Relaxed surfaces of Zr2Pt (I4/mcm)

Miller indices refer to the conventional cell with roughly a = 6.7 Å, c = 5.6 Å. A slab's termination, or an adsorbate's site, needn't be the most stable one. Unless it was free, the lattice is the bulk crystal's, which may come from another functional.

A (211) slab (10 Pt and 20 Zr atoms), relaxed in r2SCAN:
30
Lattice="5.4514 0 0 -1.2991 8.5345 0 0 0 26.7816" pbc="T T F"
Pt 2.146 5.643 7.594
Zr 0.791 0.887 7.973
Zr 3.359 3.136 8.229
Zr -0.667 6.034 8.267
Pt 0.596 3.527 8.635
Zr 2.054 8.162 8.7
Pt 4.73 1.611 10.113
Zr 2.088 5.478 10.299
Zr -0.624 7.657 10.699
Zr 1.999 2.088 10.814
Zr 4.711 4.274 11.147
Pt 2.092 8.158 11.475
Pt 0.705 6.18 12.757
Zr 4.805 1.57 12.956
Zr 2.015 3.755 13.336
Zr 3.436 6.637 13.446
Zr 1.945 0.287 13.826
Pt 4.747 4.212 14.025
Pt 3.36 2.234 15.306
Zr 0.74 6.118 15.635
Zr 3.452 8.304 15.967
Zr 0.624 2.735 16.082
Zr 3.364 4.914 16.483
Pt 2.021 0.247 16.669
Zr 3.398 2.23 18.082
Pt -0.596 6.865 18.147
Zr 0.667 4.358 18.515
Zr 2.092 7.256 18.553
Zr 0.508 0.971 18.809
Pt 3.305 4.749 19.187

A (110) slab (6 Pt and 12 Zr atoms), relaxed in r2SCAN with the first 6 atoms held:
18
Lattice="5.4514 0 0 -2.6832 4.7453 0 0 0 27.6184" pbc="T T F"
Zr 4.72 0.427 12.209
Zr 2.115 1.946 12.209
Zr -0.65 3.559 13.717
Pt 0.692 1.186 14.563
Pt 2.076 3.559 14.563
Zr 3.418 1.186 15.41
Zr 0.539 2.865 7.683
Zr -1.839 4.253 7.683
Zr 3.418 1.186 8.894
Pt 0.692 1.186 9.874
Pt 2.076 3.559 9.874
Zr -0.65 3.559 10.706
Zr 0.661 2.794 16.955
Zr -1.96 4.323 16.955
Zr 3.418 1.186 18.362
Pt 0.692 1.186 19.304
Pt 2.076 3.559 19.304
Zr -0.65 3.559 19.872

A (101) slab (8 Pt and 16 Zr atoms), relaxed in r2SCAN:
24
Lattice="5.4514 0 0 -1.3841 5.2728 0 0 0 30.5939" pbc="T T F"
Zr 0.36 2.33 7.6
Pt -0.83 4.873 7.902
Zr 3.311 0.226 8.312
Zr 3.412 2.894 9.646
Pt 0.723 3.615 9.919
Zr 0.658 0.812 10.363
Zr 3.49 0.152 11.727
Pt 2.07 2.604 12.131
Zr -0.639 3.375 12.495
Zr 0.727 0.781 13.852
Pt 3.456 1.536 14.239
Zr 2.031 3.986 14.622
Zr -0.562 3.291 15.972
Pt 4.849 0.469 16.355
Zr 2.126 1.224 16.742
Zr 2.108 3.902 18.099
Pt -0.601 4.674 18.462
Zr 4.815 1.853 18.867
Zr 2.195 1.192 20.231
Pt 0.746 3.662 20.674
Zr 3.509 4.383 20.948
Zr -0.458 1.778 22.282
Pt 2.299 2.404 22.692
Zr 1.109 4.947 22.994

A (332) slab (16 Pt and 32 Zr atoms), relaxed in r2SCAN:
48
Lattice="9.4175 0 0 0 9.491 0 0 0 24.6467" pbc="T T F"
Zr 7.063 1.822 7.636
Pt 4.829 3.604 7.633
Pt 9.298 3.604 7.633
Zr 5.669 8.251 7.745
Zr 8.457 8.251 7.745
Zr 7.063 5.149 7.775
Pt 0.108 1.053 8.788
Pt 4.6 1.053 8.788
Zr 2.354 2.744 8.822
Zr 2.354 8.969 8.904
Zr 0.743 5.849 8.979
Zr 3.966 5.849 8.979
Zr 5.559 3.432 10.228
Zr 8.568 3.432 10.228
Zr 7.063 6.627 10.241
Zr 7.063 0.374 10.309
Pt 0.035 8.242 10.313
Pt 4.674 8.242 10.313
Zr 2.354 4.217 11.486
Zr 0.831 1.136 11.613
Zr 3.878 1.136 11.613
Pt 0.002 5.848 11.656
Pt 4.707 5.848 11.656
Zr 2.354 7.472 11.755
Zr 7.063 1.873 12.892
Pt 4.71 3.497 12.99
Pt 9.416 3.497 12.99
Zr 5.54 8.209 13.033
Zr 8.587 8.209 13.033
Zr 7.063 5.128 13.161
Pt 4.744 1.102 14.334
Pt 9.383 1.102 14.334
Zr 2.354 8.97 14.338
Zr 2.354 2.717 14.405
Zr 0.85 5.912 14.419
Zr 3.859 5.912 14.419
Zr 7.063 0.375 15.743
Zr 5.451 3.496 15.668
Zr 8.675 3.496 15.668
Zr 7.063 6.6 15.824
Pt 4.817 8.291 15.858
Pt 9.309 8.291 15.858
Zr 0.96 1.094 16.902
Zr 3.749 1.094 16.902
Zr 2.354 4.195 16.872
Pt 0.12 5.741 17.014
Pt 4.589 5.741 17.014
Zr 2.354 7.523 17.01

A (312) slab (14 Pt and 28 Zr atoms), relaxed in r2SCAN:
42
Lattice="5.4514 0 0 0.0849 13.3702 0 0 0 26.2291" pbc="T T F"
Zr 3.555 3.746 7.729
Zr 0.842 1.426 7.873
Pt 0.851 4.156 8.183
Pt 3.552 10.944 8.163
Zr 0.734 11.463 8.734
Zr 3.406 0.249 8.766
Zr 4.751 8.611 9.239
Zr 2.105 6.34 9.272
Pt 1.986 9.092 9.571
Pt 4.725 2.487 9.792
Zr 4.667 5.278 10.349
Zr 2.023 3.077 10.43
Zr 0.682 0.137 10.813
Zr 3.495 11.281 10.867
Pt 0.66 7.464 11.382
Pt 3.399 0.756 11.483
Zr 3.386 8.086 11.996
Zr 0.659 10.259 11.952
Zr 2.016 5.226 12.527
Zr 4.795 2.979 12.583
Pt 4.751 5.829 13.121
Pt 2.084 12.438 13.108
Zr 1.955 1.919 13.646
Zr 4.82 13.041 13.702
Zr 3.45 10.182 14.233
Zr 0.725 8.009 14.277
Pt 3.351 4.141 14.746
Pt 0.724 10.803 14.847
Zr 0.617 4.761 15.416
Zr 3.34 6.987 15.362
Zr 4.727 1.82 15.799
Zr 2.169 12.989 15.88
Pt 2.025 2.411 16.437
Pt 4.85 9.176 16.658
Zr 2.085 9.657 16.99
Zr 4.731 11.928 16.957
Zr 3.345 4.649 17.463
Zr 0.65 6.805 17.495
Pt 0.448 0.742 18.046
Pt 3.283 7.324 18.066
Zr 0.457 3.472 18.356
Zr 3.196 1.152 18.5

A (321) slab (12 Pt and 24 Zr atoms), relaxed in r2SCAN:
36
Lattice="5.4514 0 0 1.469 12.7636 0 0 0 24.9433" pbc="T T F"
Pt 3.596 9.095 7.792
Zr 3.456 3.956 7.924
Zr 4.906 6.6 7.966
Pt 2.162 6.714 8.456
Zr 6.261 9.3 8.549
Zr 6.263 12.7 8.893
Pt 0.691 4.518 9.228
Zr 3.424 11.347 9.345
Zr 1.891 2.054 9.598
Pt 4.604 2.398 10.057
Zr 3.387 5.027 10.414
Zr 3.526 8.398 10.406
Zr 6.137 6.961 10.972
Pt 3.35 0.194 11.187
Zr 6.196 10.412 11.247
Zr 0.6 0.517 11.885
Pt 3.457 10.742 12.063
Zr 0.684 3.932 12.151
Zr 3.384 2.549 12.793
Pt 2.079 8.503 12.88
Zr 3.467 5.964 13.059
Zr 4.792 8.832 13.697
Pt 6.169 6.286 13.756
Zr 4.851 12.283 13.971
Zr 0.68 1.454 14.53
Zr 2.01 10.846 14.538
Pt 4.915 4.082 14.886
Zr 2.176 4.427 15.345
Zr 2.113 7.897 15.598
Pt 3.376 1.962 15.716
Zr 4.725 6.544 16.051
Zr 4.727 9.944 16.395
Pt 3.375 12.53 16.487
Zr 0.612 2.524 17.02
Zr 6.082 12.644 16.977
Pt 1.94 10.149 17.151

A (310) slab (10 Pt and 20 Zr atoms), relaxed in r2SCAN:
30
Lattice="5.4937 0 0 -2.7468 10.5291 0 0 0 24.1804" pbc="T T F"
Zr 2.747 6.925 7.671
Zr 2.747 10.367 7.715
Pt 1.433 2.183 7.921
Pt 4.06 2.183 7.921
Zr 0 8.296 8.327
Zr 0 4.496 8.399
Zr 2.747 0.345 9.627
Zr 2.747 3.757 9.822
Pt -1.375 6.298 9.865
Pt 1.375 6.298 9.865
Zr 2.747 8.908 10.155
Zr 0 1.788 10.369
Zr 0 8.066 11.661
Zr 0 4.456 11.775
Pt 1.369 0 12.09
Pt 4.125 0 12.09
Zr 2.747 6.074 12.405
Zr 2.747 2.463 12.519
Zr 2.747 8.742 13.812
Zr 0 1.621 14.026
Pt 1.372 4.231 14.315
Pt 4.121 4.231 14.315
Zr 0 6.773 14.359
Zr 0 10.184 14.553
Zr 2.747 6.033 15.781
Zr 2.747 2.233 15.853
Pt -1.313 8.346 16.259
Pt 1.313 8.346 16.259
Zr 0 0.162 16.465
Zr 0 3.604 16.51

A (111) slab (12 Pt and 24 Zr atoms), relaxed in r2SCAN:
36
Lattice="8.6328 0 0 3.496 7.8933 0 0 0 25.7256" pbc="T T F"
Pt 9.665 6.269 7.761
Zr 9.511 3.378 7.988
Zr 7.759 0.475 8.513
Zr 6.16 2.862 8.576
Zr 7.802 7.877 8.992
Pt 1.732 1.03 9.175
Pt 7.627 5.055 9.21
Zr 5.124 6.141 9.565
Zr 3.332 3.108 10.211
Zr 10.306 5.671 10.209
Zr 8.633 2.799 10.8
Pt 12.053 7.763 11.018
Pt 5.961 3.934 11.061
Zr 5.933 1.052 11.303
Zr 2.538 0.666 11.991
Zr 7.698 6.032 11.967
Zr 4.335 5.633 12.641
Pt 4.269 2.774 12.854
Pt 10.32 6.721 12.872
Zr 10.255 3.861 13.085
Zr 8.556 0.935 13.734
Zr 6.892 3.463 13.758
Zr 5.161 0.55 14.423
Pt 2.537 1.732 14.708
Pt 8.629 5.56 14.664
Zr 5.957 6.696 14.926
Zr 4.284 3.824 15.516
Zr 11.258 6.387 15.514
Zr 9.466 3.354 16.16
Pt 6.963 4.44 16.516
Pt 0.729 0.572 16.55
Zr 6.788 1.618 16.733
Zr 8.43 6.633 17.149
Zr 3.334 1.127 17.213
Zr 5.079 6.117 17.737
Pt 4.925 3.226 17.965
